Relaxed point defects in Sr4Sc2O6Te (I4/mmm)

Each is one defect in a periodic cell, named by the atoms that it adds and removes. Nearby atoms may have rearranged, and its site needn't be the most stable one. Unless it was free, the lattice is the bulk crystal's, which may come from another functional.

Sr in place of one O atom (O53Sc18Sr37Te9, charge -2, atomic moments summing to 0.8 μB), relaxed in r2SCAN+rVV10:
117
Lattice="12.2481 0 0 0 12.2481 0 6.1241 6.1241 13.4718" pbc="T T T"
Te 0.049 4.065 -0.001
Te 4.105 8.192 0.002
Te 4.099 12.236 0.006
Sr 2.128 6.103 1.794
Sr 6.112 6.11 1.794
Sr 10.212 6.098 1.8
Sr 10.235 10.206 1.782
Sr 2.024 1.981 1.908
Sr 6.186 1.991 1.898
Sr 10.226 2.043 1.878
Sr 2.028 10.273 1.891
Sr 6.182 10.263 1.866
O 8.133 6.118 3.215
O 12.326 6.113 3.159
O 2.092 4.056 3.345
O 2.088 8.182 3.325
O 6.137 8.192 3.318
O 4.11 2.029 3.389
O 6.141 4.056 3.367
O 10.231 4.154 3.404
O 4.119 6.116 3.373
O 10.229 8.063 3.351
O 4.107 10.218 3.401
O 8.296 10.203 3.409
O 12.184 10.194 3.406
O 6.178 12.242 3.373
O 8.24 2.033 3.517
O 12.213 2.052 3.452
O 2.032 12.244 3.508
Sc 12.314 4.129 3.637
Sc 8.149 8.128 3.608
Sc 12.316 8.104 3.558
Sc 4.121 4.073 3.711
Sc 8.16 4.118 3.68
Sc 4.117 8.171 3.668
Sc 4.118 12.243 3.725
Sc 8.274 12.226 3.901
Sc 12.187 12.252 3.898
O 10.238 12.277 4.546
Sr 10.312 9.694 5.234
Sr 10.234 6.128 5.348
Sr 6.171 6.146 5.368
Sr 14.309 6.153 5.365
Sr 14.336 10.128 5.412
Sr 6.101 10.232 5.425
Sr 6.126 14.17 5.441
Sr 14.408 14.331 5.423
Sr 10.292 2.549 5.46
O 8.18 4.371 5.638
O 12.317 4.376 5.608
O 8.122 8.007 5.587
O 12.304 7.977 5.551
O 4.099 8.142 5.65
O 4.068 4.077 5.684
O 4.242 12.294 5.693
O 7.689 12.093 5.825
Sr 10.219 12.111 6.863
O 9.137 14.2 7.547
O 10.263 6.426 7.712
O 9.952 9.792 7.696
O 6.081 6.104 7.773
O 14.335 6.186 7.763
O 14.633 10.233 7.836
O 5.972 10.198 7.862
O 5.924 14.304 7.903
O 14.616 14.277 7.873
Sr 8.012 4.069 8.038
Sr 12.468 4.168 8.041
Sr 8.168 8.1 8.01
Sr 12.206 8.183 7.982
Sr 4.127 4.068 8.086
Sr 4.111 8.182 8.062
Sr 4.121 12.237 8.104
Sr 12.849 12.309 8.161
Sr 7.635 12.372 8.204
Sc 10.199 14.316 9.319
Sc 10.223 6.145 9.647
Sc 10.183 10.166 9.621
O 10.243 12.24 9.586
Sc 14.312 6.161 9.749
Sc 6.134 6.137 9.761
Sc 6.109 10.17 9.844
Sc 14.365 10.174 9.807
O 12.269 10.213 9.935
Sc 6.077 14.34 9.913
Sc 14.37 14.332 9.858
O 10.214 16.325 9.851
O 8.19 6.123 9.991
O 12.256 6.122 10.013
O 12.28 14.287 9.978
O 14.311 16.363 10.041
O 16.345 6.144 10.071
O 6.149 8.155 10.092
O 10.219 8.162 10.138
O 14.308 8.17 10.098
O 8.166 10.245 10.111
O 14.366 12.249 10.135
O 6.066 12.253 10.137
O 8.144 14.278 10.142
O 6.129 16.36 10.096
O 16.357 10.173 10.263
O 16.345 14.333 10.332
Sr 12.186 12.28 11.473
Sr 8.255 16.319 11.537
Sr 12.192 16.304 11.505
Sr 16.348 8.128 11.649
Sr 8.209 8.153 11.59
Sr 12.241 8.165 11.565
Sr 8.239 12.287 11.556
Sr 16.331 16.412 11.643
Sr 16.337 12.232 11.686
Te 6.164 6.121 13.389
Te 14.287 6.127 13.396
Te 10.233 10.2 13.416
Te 14.27 14.303 13.441
Te 14.279 10.188 13.456
Te 6.176 14.303 13.46

Sr in place of one O atom (O53Sc18Sr37Te9, charge -4), loosely relaxed in r2SCAN+rVV10:
117
Lattice="12.2481 0 0 0 12.2481 0 6.1241 6.1241 13.4718" pbc="T T T"
Te 0.032 4.062 0.035
Te 4.11 4.074 0.033
Te 8.159 4.061 0.004
Te 0.032 8.188 0.027
Te 4.108 8.178 0.031
Te 8.156 8.186 0.005
Te 8.192 12.245 0.075
Sr 2.141 6.123 1.806
Sr 6.131 6.122 1.794
Sr 10.219 6.121 1.778
Sr 2.094 2.008 1.894
Sr 6.128 2.013 1.881
Sr 2.091 10.238 1.895
Sr 6.128 10.233 1.882
Sr 10.287 1.963 2.011
Sr 10.287 10.281 2.008
O 12.3 6.122 3.121
O 8.183 6.121 3.205
O 2.114 12.248 3.23
O 6.119 12.247 3.243
O 6.152 4.088 3.342
O 4.142 6.123 3.329
O 6.151 8.156 3.346
O 8.203 2.054 3.427
O 2.11 4.118 3.389
O 10.245 4.129 3.372
O 2.109 8.128 3.384
O 10.245 8.114 3.368
O 8.201 10.189 3.432
O 4.115 2.046 3.505
O 12.316 2.075 3.481
O 4.114 10.2 3.505
O 12.315 10.17 3.483
Sc 8.161 4.117 3.632
Sc 12.33 4.156 3.599
Sc 8.16 8.125 3.628
Sc 12.329 8.088 3.596
Sc 4.144 4.098 3.721
Sc 4.142 8.148 3.722
Sc 8.152 12.247 3.77
O 10.262 12.243 3.783
Sc 4.099 12.246 3.865
Sc 12.403 12.246 3.932
Sr 10.216 6.122 5.33
Sr 10.327 2.662 5.443
Sr 6.162 6.122 5.408
Sr 14.37 6.126 5.403
Sr 10.32 9.58 5.439
Sr 14.253 9.973 5.487
Sr 6.19 10.253 5.464
Sr 6.186 14.241 5.463
Sr 14.266 14.519 5.487
O 8.181 4.317 5.607
O 12.288 4.363 5.592
O 8.187 7.919 5.603
O 12.289 7.883 5.59
O 4.156 4.242 5.69
O 4.142 7.996 5.689
O 4.706 12.247 5.744
O 7.742 12.246 5.68
Sr 10.118 12.242 6.463
O 9.159 10.291 7.545
O 9.17 14.197 7.545
O 10.124 6.152 7.676
O 6.119 6.133 7.833
O 14.379 6.123 7.833
O 14.532 9.855 7.873
O 5.885 10.12 7.881
Sr 12.867 12.242 7.896
O 5.891 14.372 7.882
O 14.526 14.667 7.87
Sr 8.089 4.087 8.049
Sr 8.096 8.143 8.042
Sr 4.12 12.235 8
Sr 4.149 4.124 8.097
Sr 12.478 4.136 8.07
Sr 4.147 8.129 8.096
Sr 12.468 8.119 8.067
Sr 7.662 12.253 8.15
Sc 10.205 10.325 9.343
Sc 10.21 14.176 9.347
Sc 10.211 6.128 9.612
Sc 6.152 6.127 9.826
Sc 14.318 6.127 9.832
O 10.212 8.232 9.82
Sc 14.344 10.149 9.825
Sc 14.344 14.351 9.819
O 10.213 16.272 9.804
Sc 6.078 10.166 9.86
Sc 6.073 14.331 9.862
O 12.238 6.128 10.015
O 12.276 10.219 9.995
O 14.396 12.25 9.976
O 12.275 14.282 9.995
O 8.203 6.125 10.075
O 16.349 6.127 10.136
O 8.11 10.239 10.133
O 6.019 12.25 10.099
O 10.134 12.25 10.073
O 8.109 14.268 10.126
O 6.135 16.357 10.144
O 6.138 8.143 10.153
O 14.275 8.128 10.228
O 14.273 16.373 10.228
O 16.327 10.142 10.315
O 16.324 14.358 10.316
Sr 12.182 12.25 11.444
Sr 8.266 8.227 11.531
Sr 12.154 8.226 11.518
Sr 8.265 16.276 11.529
Sr 12.154 16.277 11.516
Sr 16.308 12.25 11.636
Sr 8.216 12.254 11.566
Sr 16.34 8.125 11.709
Sr 16.336 16.374 11.708
Te 10.237 6.122 13.373
Te 6.185 6.122 13.454

Sr in place of one O atom (O53Sc18Sr37Te9, charge +3, atomic moments summing to 0.3 μB), relaxed in r2SCAN+rVV10:
117
Lattice="12.2481 0 0 0 12.2481 0 6.1241 6.1241 13.4718" pbc="T T T"
Te 4.088 12.247 0.017
Te 8.186 12.247 0.043
Te 12.234 12.249 0.2
Sr 10.191 2.15 1.763
Sr 2.137 6.124 1.809
Sr 6.092 6.123 1.818
Sr 10.217 6.124 1.77
Sr 10.19 10.099 1.763
Sr 2.089 2.037 1.862
Sr 6.157 1.993 1.877
Sr 2.09 10.212 1.862
Sr 6.156 10.256 1.878
O 12.333 6.125 3.218
O 10.227 4.166 3.302
O 8.125 6.124 3.266
O 10.227 8.083 3.302
O 4.098 2.024 3.397
O 8.293 2.018 3.425
O 12.183 2.035 3.391
O 6.135 4.047 3.361
O 2.092 4.06 3.364
O 2.092 8.189 3.363
O 6.135 8.201 3.361
O 4.098 10.225 3.398
O 8.292 10.231 3.424
O 12.184 10.215 3.39
O 4.12 6.124 3.455
O 6.181 12.25 3.455
Sc 8.139 4.117 3.609
Sc 12.32 4.133 3.576
Sc 8.139 8.132 3.608
Sc 12.32 8.117 3.575
O 2.015 12.249 3.609
Sc 12.232 12.248 3.634
Sc 4.124 4.078 3.719
Sc 4.124 8.171 3.719
Sc 4.119 12.249 3.746
Sc 8.204 12.248 3.898
O 10.289 12.248 4.316
Sr 10.252 2.56 5.177
Sr 10.252 9.687 5.178
Sr 10.222 6.124 5.314
Sr 6.225 6.125 5.359
Sr 14.249 6.125 5.35
Sr 14.455 10.127 5.388
Sr 14.453 14.371 5.388
Sr 6.074 10.244 5.452
Sr 6.076 14.253 5.451
O 8.229 4.211 5.598
O 12.239 4.217 5.57
O 8.23 8.037 5.597
O 12.239 8.032 5.57
O 4.084 3.952 5.697
O 4.082 8.295 5.697
O 4.183 12.249 5.719
O 7.856 12.248 5.879
Sr 10.093 12.248 6.787
O 10.243 9.939 7.6
O 10.243 14.555 7.6
O 10.212 6.124 7.748
O 14.194 6.122 7.741
O 6.219 6.125 7.754
O 14.365 10.299 7.829
O 14.365 14.199 7.831
O 6.006 10.226 7.888
O 6.007 14.268 7.887
Sr 8.2 4.151 8.031
Sr 12.234 4.159 8.014
Sr 8.2 8.097 8.031
Sr 12.235 8.091 8.014
Sr 4.113 4.042 8.1
Sr 4.113 8.204 8.1
Sr 4.062 12.249 8.142
Sr 7.594 12.247 8.304
Sr 12.709 12.249 8.321
O 10.195 12.248 9.368
Sc 10.208 10.194 9.591
Sc 10.208 14.302 9.591
Sc 6.144 6.123 9.726
Sc 10.214 6.124 9.73
Sc 14.277 6.123 9.713
Sc 14.319 10.155 9.833
Sc 14.318 14.342 9.835
Sc 6.084 10.145 9.885
Sc 6.085 14.35 9.885
O 16.334 6.122 10.009
O 10.209 8.176 10.017
O 8.175 10.261 10.036
O 12.237 10.282 10.036
O 8.175 14.235 10.036
O 12.236 14.214 10.038
O 10.209 16.32 10.017
O 8.179 6.124 10.075
O 12.24 6.124 10.06
O 6.136 8.134 10.131
O 14.269 8.148 10.065
O 14.333 12.248 10.127
O 14.268 16.347 10.068
O 6.137 16.361 10.131
O 16.319 10.153 10.187
O 6.049 12.248 10.165
O 16.319 14.343 10.186
Sr 16.32 8.099 11.627
Sr 8.211 8.165 11.591
Sr 12.218 8.166 11.579
Sr 8.156 12.249 11.629
Sr 8.212 16.332 11.59
Sr 12.218 16.332 11.58
Sr 16.321 16.395 11.627
Sr 12.274 12.248 11.653
Sr 16.317 12.248 11.666
Te 10.221 10.211 13.421
Te 6.162 14.307 13.448
Te 10.223 14.286 13.423
Te 6.162 10.187 13.45
Te 14.273 10.189 13.454
Te 14.269 14.305 13.452

Sr in place of one O atom (O53Sc18Sr37Te9, charge +1, atomic moments summing to 0.3 μB), relaxed in r2SCAN+rVV10:
117
Lattice="12.2481 0 0 0 12.2481 0 6.1241 6.1241 13.4718" pbc="T T T"
Te 0.029 4.056 0.005
Te 0.028 8.196 0.001
Te 0.006 12.245 0.015
Te 4.095 12.245 0.006
Te 8.189 12.247 0.044
Sr 10.227 2.065 1.84
Sr 2.131 6.123 1.816
Sr 6.097 6.123 1.796
Sr 10.208 6.124 1.776
Sr 10.227 10.184 1.837
Sr 2.046 1.991 1.898
Sr 6.151 2 1.876
Sr 6.15 10.248 1.875
Sr 2.047 10.257 1.898
O 8.135 6.125 3.23
O 12.317 6.125 3.191
O 6.129 4.063 3.332
O 10.221 4.148 3.311
O 10.22 8.102 3.309
O 6.129 8.186 3.332
O 4.101 2.031 3.403
O 8.252 2.029 3.437
O 12.208 2.037 3.4
O 2.085 4.069 3.378
O 4.112 6.125 3.416
O 2.085 8.18 3.376
O 4.102 10.217 3.404
O 8.252 10.219 3.435
O 12.208 10.213 3.395
O 6.165 12.248 3.409
O 2.047 12.249 3.549
Sc 8.136 4.119 3.613
Sc 12.307 4.13 3.578
Sc 8.136 8.13 3.612
Sc 12.307 8.121 3.576
Sc 4.122 4.081 3.714
Sc 4.121 8.168 3.715
Sc 4.121 12.249 3.749
Sc 8.182 12.248 3.897
Sc 12.264 12.248 3.917
O 10.234 12.248 4.18
Sr 10.271 2.547 5.222
Sr 10.27 9.703 5.221
Sr 10.213 6.125 5.321
Sr 14.23 6.124 5.349
Sr 6.192 6.125 5.369
Sr 14.416 10.127 5.414
Sr 14.415 14.368 5.415
Sr 6.087 10.244 5.45
Sr 6.087 14.253 5.45
O 8.18 4.258 5.595
O 12.214 4.285 5.571
O 8.18 7.994 5.595
O 12.216 7.967 5.57
O 4.123 4.01 5.692
O 4.122 8.236 5.693
O 4.249 12.249 5.717
O 7.846 12.247 5.864
Sr 10.196 12.25 6.771
O 9.967 9.88 7.635
O 9.959 14.615 7.635
O 14.176 6.12 7.741
O 6.168 6.126 7.77
O 10.24 6.125 7.753
O 14.551 10.264 7.844
O 14.553 14.232 7.847
O 6.039 10.218 7.892
O 6.039 14.279 7.892
Sr 8.159 4.145 8.025
Sr 12.212 4.148 8.01
Sr 8.16 8.104 8.025
Sr 12.21 8.1 8.009
Sr 4.124 4.039 8.096
Sr 4.125 8.207 8.097
Sr 4.12 12.248 8.133
Sr 12.821 12.25 8.164
Sr 7.661 12.249 8.286
O 10.234 12.249 9.378
Sc 10.18 10.189 9.58
Sc 10.179 14.308 9.579
Sc 6.136 6.123 9.747
Sc 10.208 6.124 9.733
Sc 14.28 6.123 9.71
Sc 14.346 10.158 9.822
Sc 14.347 14.338 9.825
Sc 6.096 10.154 9.891
O 12.248 10.237 9.944
Sc 6.096 14.342 9.891
O 12.248 14.26 9.944
O 16.329 6.123 10.014
O 10.208 8.17 10.042
O 10.208 16.326 10.042
O 8.179 6.124 10.053
O 12.243 6.124 10.067
O 6.142 8.143 10.113
O 14.285 8.145 10.071
O 8.172 10.276 10.109
O 14.347 12.248 10.122
O 8.172 14.219 10.111
O 14.285 16.35 10.074
O 6.143 16.353 10.113
O 16.341 10.157 10.236
O 6.059 12.248 10.154
O 16.342 14.337 10.238
Sr 12.25 12.248 11.539
Sr 16.324 8.101 11.637
Sr 8.21 8.161 11.597
Sr 12.225 8.172 11.563
Sr 8.21 16.335 11.596
Sr 12.225 16.324 11.564
Sr 16.324 16.395 11.637
Sr 8.142 12.247 11.659
Sr 16.32 12.247 11.673
Te 10.226 10.208 13.408
Te 14.275 10.184 13.441
Te 10.224 14.29 13.407
Te 14.274 14.313 13.439

Sr in place of one O atom (O53Sc18Sr37Te9, charge -1, atomic moments summing to 0.4 μB), loosely relaxed in r2SCAN+rVV10:
117
Lattice="12.2481 0 0 0 12.2481 0 6.1241 6.1241 13.4718" pbc="T T T"
Sr 2.129 6.104 1.803
Sr 6.114 6.111 1.804
Sr 10.214 6.107 1.795
Sr 10.256 10.199 1.785
Sr 2.028 1.982 1.912
Sr 6.185 1.994 1.909
Sr 10.246 2.042 1.874
Sr 2.035 10.276 1.885
Sr 6.18 10.263 1.875
O 8.141 6.126 3.218
O 12.322 6.118 3.17
O 2.094 8.178 3.314
O 6.139 8.194 3.334
O 4.108 2.03 3.394
O 2.086 4.065 3.363
O 6.141 4.06 3.389
O 10.231 4.149 3.378
O 4.122 6.116 3.381
O 10.236 8.075 3.351
O 4.101 10.217 3.409
O 8.297 10.218 3.401
O 12.201 10.191 3.41
O 6.172 12.242 3.388
O 8.245 2.029 3.508
O 12.222 2.059 3.481
O 2.031 12.248 3.508
Sc 12.307 4.138 3.634
Sc 8.153 8.139 3.606
Sc 12.324 8.108 3.559
Sc 4.115 4.073 3.723
Sc 8.162 4.121 3.671
Sc 4.118 8.167 3.677
Sc 4.11 12.246 3.742
Sc 8.237 12.23 3.92
Sc 12.19 12.249 3.877
O 10.222 12.281 4.494
Sr 10.311 9.704 5.222
Sr 10.222 6.144 5.327
Sr 10.281 2.554 5.402
Sr 6.184 6.15 5.365
Sr 14.31 6.149 5.371
Sr 14.329 10.092 5.398
Sr 6.082 10.242 5.43
Sr 6.085 14.195 5.446
Sr 14.351 14.353 5.437
O 8.211 4.38 5.632
O 12.265 4.353 5.615
O 8.154 8.011 5.589
O 12.334 8.014 5.557
O 4.057 4.061 5.694
O 4.079 8.142 5.658
O 4.262 12.282 5.706
O 7.707 12.119 5.836
Sr 10.205 12.145 6.834
O 9.212 14.274 7.566
O 10.334 6.357 7.703
O 10.018 9.809 7.677
O 6.083 6.111 7.771
O 14.276 6.136 7.773
O 14.584 10.22 7.83
O 5.99 10.186 7.854
O 14.602 14.245 7.877
O 5.949 14.318 7.906
Sr 7.991 4.09 8.034
Sr 12.421 4.199 8.043
Sr 8.17 8.121 8.01
Sr 12.226 8.161 7.99
Sr 4.121 4.06 8.095
Sr 4.123 8.186 8.068
Sr 4.11 12.242 8.111
Sr 12.829 12.296 8.176
Sr 7.65 12.39 8.216
Sc 10.176 14.291 9.362
Sc 10.229 6.14 9.643
Sc 10.19 10.166 9.613
O 10.237 12.236 9.562
Sc 6.135 6.139 9.767
Sc 14.308 6.151 9.756
Sc 6.109 10.168 9.836
Sc 14.358 10.167 9.805
O 10.223 16.312 9.8
O 12.264 10.221 9.946
Sc 6.076 14.342 9.92
Sc 14.36 14.33 9.858
O 8.199 6.118 9.959
O 12.267 14.273 9.985
O 12.255 6.113 10.056
O 16.339 6.14 10.057
O 6.152 8.157 10.081
O 10.221 8.16 10.108
O 14.3 8.161 10.098
O 8.171 10.246 10.088
O 14.361 12.245 10.134
O 6.064 12.251 10.126
O 6.135 16.357 10.087
O 14.302 16.357 10.055
O 16.353 10.169 10.238
O 8.155 14.255 10.155
O 16.341 14.335 10.316
Sr 12.204 12.273 11.499
Sr 8.252 16.32 11.538
Sr 12.202 16.296 11.515
Sr 16.348 8.128 11.649
Sr 8.212 8.152 11.583
Sr 12.239 8.161 11.57
Sr 8.211 12.264 11.58
Sr 16.331 16.41 11.649
Sr 16.334 12.23 11.679
Te 6.182 6.127 13.362
Te 14.306 6.135 13.449
Te 10.239 10.191 13.414
Te 14.269 14.305 13.442
Te 6.17 10.182 13.469
Te 14.272 10.179 13.461
Te 6.173 14.3 13.453
Te 10.235 14.31 13.453
Te 10.235 18.368 13.465

Sr in place of one O atom (O53Sc18Sr37Te9, charge -3, atomic moments summing to 0.4 μB), relaxed in r2SCAN+rVV10:
117
Lattice="12.2481 0 0 0 12.2481 0 6.1241 6.1241 13.4718" pbc="T T T"
Te 0.046 4.055 0.034
Te 4.101 4.071 0.021
Te 8.161 4.063 0.002
Te 0.047 8.194 0.031
Te 4.098 8.18 0.019
Te 8.159 8.179 0
Te 0.057 12.246 0.009
Te 8.199 12.247 0.065
Sr 2.135 6.123 1.799
Sr 6.128 6.122 1.792
Sr 10.226 6.122 1.787
Sr 2.079 1.992 1.911
Sr 6.146 2.035 1.859
Sr 6.146 10.21 1.859
Sr 2.079 10.254 1.913
Sr 10.264 1.996 1.99
Sr 10.263 10.248 1.989
O 12.312 6.122 3.146
O 8.18 6.12 3.206
O 6.142 12.246 3.219
O 4.127 6.122 3.343
O 8.196 2.056 3.426
O 2.108 4.09 3.365
O 6.149 4.094 3.354
O 10.247 4.135 3.385
O 6.147 8.149 3.355
O 10.246 8.108 3.384
O 2.107 8.154 3.368
O 8.194 10.188 3.429
O 2.102 12.248 3.436
O 4.129 2.043 3.458
O 12.288 2.065 3.471
O 4.128 10.202 3.459
O 12.288 10.179 3.475
Sc 8.159 4.121 3.638
Sc 12.339 4.15 3.606
Sc 8.157 8.122 3.633
Sc 12.337 8.095 3.606
Sc 4.136 4.094 3.712
Sc 4.135 8.152 3.713
Sc 4.155 12.246 3.779
Sc 8.139 12.246 3.768
O 10.231 12.242 3.816
Sc 12.323 12.247 3.894
Sr 10.219 6.123 5.326
Sr 6.159 6.123 5.397
Sr 14.369 6.125 5.399
Sr 10.334 2.685 5.469
Sr 10.329 9.558 5.463
Sr 14.296 10.075 5.471
Sr 6.164 10.246 5.459
Sr 6.162 14.245 5.459
Sr 14.309 14.414 5.469
O 8.182 4.319 5.612
O 12.319 4.347 5.597
O 8.182 7.922 5.606
O 12.318 7.897 5.596
O 4.126 4.202 5.685
O 4.122 8.04 5.686
O 4.548 12.248 5.698
O 7.71 12.244 5.679
Sr 10.113 12.243 6.47
O 9.157 10.285 7.539
O 9.163 14.2 7.539
O 10.145 6.164 7.671
O 6.115 6.13 7.824
O 14.384 6.13 7.833
O 14.542 9.902 7.877
O 5.884 10.161 7.881
O 5.888 14.337 7.881
O 14.536 14.612 7.875
Sr 8.075 4.101 8.049
Sr 8.083 8.13 8.04
Sr 4.116 12.237 8.038
Sr 12.858 12.243 7.987
Sr 4.144 4.106 8.099
Sr 12.505 4.129 8.068
Sr 4.143 8.144 8.098
Sr 12.488 8.116 8.066
Sr 7.671 12.25 8.166
Sc 10.198 10.275 9.329
Sc 10.201 14.227 9.331
Sc 10.217 6.129 9.606
Sc 6.15 6.127 9.817
Sc 14.327 6.127 9.835
O 10.212 8.222 9.841
Sc 14.353 10.148 9.84
Sc 14.353 14.349 9.837
O 10.212 16.284 9.826
Sc 6.088 10.168 9.867
O 10.156 12.251 9.923
Sc 6.083 14.33 9.868
O 12.245 6.128 10.022
O 12.277 10.222 9.983
O 14.395 12.249 10.011
O 12.276 14.28 9.98
O 8.204 6.126 10.064
O 16.355 6.127 10.142
O 6.142 8.145 10.14
O 8.13 10.232 10.131
O 6.045 12.25 10.112
O 8.127 14.277 10.126
O 6.139 16.356 10.133
O 14.284 8.131 10.22
O 14.284 16.37 10.218
O 16.339 10.15 10.313
O 16.337 14.35 10.315
Sr 12.169 12.251 11.439
Sr 8.264 8.217 11.539
Sr 12.159 8.222 11.521
Sr 8.25 12.254 11.543
Sr 8.262 16.287 11.539
Sr 12.159 16.28 11.517
Sr 16.35 8.126 11.709
Sr 16.326 12.249 11.655
Sr 16.347 16.374 11.708
Te 10.227 6.124 13.421

Sr in place of one Te atom (O54Sc18Sr37Te8, charge +2), loosely relaxed in r2SCAN+rVV10:
117
Lattice="12.2481 0 0 0 12.2481 0 6.1241 6.1241 13.4718" pbc="T T T"
Sr 6.124 2.06 1.881
Sr 2.06 6.124 1.879
Sr 6.123 6.123 1.857
Sr 10.188 6.124 1.882
Sr 6.124 10.188 1.881
Sr 2.123 2.122 1.988
Sr 10.125 2.12 1.991
Sr 2.125 10.124 1.987
Sr 10.122 10.125 1.99
O 12.248 6.123 3.333
O 6.123 12.249 3.339
O 4.108 2.053 3.437
O 8.139 2.052 3.437
O 12.248 2.056 3.405
O 2.052 4.109 3.436
O 6.124 4.088 3.391
O 10.196 4.108 3.436
O 4.088 6.125 3.392
O 8.159 6.125 3.388
O 2.053 8.139 3.433
O 10.196 8.14 3.442
O 6.123 8.16 3.389
O 4.109 10.197 3.437
O 8.139 10.197 3.439
O 12.248 10.189 3.404
O 2.056 12.247 3.399
O 10.19 12.246 3.407
Sc 4.104 4.106 3.747
Sc 8.144 4.105 3.744
Sc 12.249 4.097 3.733
Sc 4.104 8.144 3.746
Sc 8.142 8.144 3.745
Sc 12.25 8.148 3.734
Sc 4.096 12.249 3.731
Sc 8.149 12.249 3.734
Sc 12.248 12.246 3.691
Sr 6.124 6.123 5.411
Sr 10.21 6.12 5.392
Sr 14.287 6.125 5.393
Sr 6.125 10.206 5.393
Sr 10.216 10.222 5.398
Sr 14.283 10.211 5.401
Sr 6.126 14.292 5.392
Sr 10.218 14.28 5.397
Sr 14.284 14.278 5.397
O 4.109 4.107 5.706
O 8.134 4.111 5.705
O 12.243 4.109 5.693
O 4.106 8.143 5.707
O 8.127 8.132 5.705
O 12.258 8.138 5.694
O 4.092 12.247 5.692
O 8.145 12.245 5.694
O 12.245 12.246 5.67
O 6.123 6.114 7.788
O 10.232 6.131 7.769
O 14.265 6.118 7.771
O 6.114 10.235 7.77
O 10.238 10.239 7.758
O 14.258 10.234 7.759
O 10.241 14.249 7.756
O 6.123 14.263 7.77
O 14.256 14.264 7.757
Sr 12.246 12.247 8.048
Sr 4.092 4.094 8.064
Sr 8.151 4.094 8.063
Sr 12.251 4.08 8.068
Sr 4.092 8.16 8.066
Sr 8.16 8.152 8.063
Sr 12.249 8.165 8.069
Sr 4.084 12.245 8.068
Sr 8.167 12.248 8.069
Sc 10.223 6.123 9.728
Sc 14.273 6.122 9.731
Sc 6.122 10.222 9.729
Sc 10.228 10.228 9.719
Sc 14.266 10.228 9.719
Sc 6.122 14.272 9.73
Sc 10.228 14.266 9.716
Sc 14.266 14.266 9.717
Sc 6.122 6.122 9.768
O 6.124 8.18 10.05
O 10.231 8.175 10.023
O 14.263 8.175 10.024
O 8.174 10.23 10.02
O 16.318 10.232 10.027
O 8.175 14.263 10.022
O 16.318 14.262 10.025
O 10.232 16.32 10.019
O 14.263 16.319 10.029
O 8.181 6.124 10.051
O 12.248 6.123 10.128
O 16.314 6.122 10.057
O 12.247 10.212 10.074
O 6.123 12.247 10.13
O 10.211 12.247 10.075
O 14.284 12.247 10.072
O 12.247 14.283 10.075
O 6.125 16.313 10.056
Sr 8.247 8.247 11.472
Sr 16.252 8.245 11.47
Sr 8.248 16.25 11.47
Sr 16.253 16.249 11.472
Sr 12.245 8.185 11.58
Sr 8.184 12.244 11.58
Sr 12.247 12.247 11.605
Sr 16.311 12.246 11.583
Sr 12.244 16.312 11.582
Te 9.967 6.122 13.458
Te 14.53 6.125 13.467
Te 18.357 9.97 13.459
Te 10.215 10.213 13.465
Te 14.292 10.214 13.461
Te 10.215 14.282 13.461
Te 14.288 14.276 13.461
Te 18.365 14.531 13.461
Sr 18.367 18.368 13.469
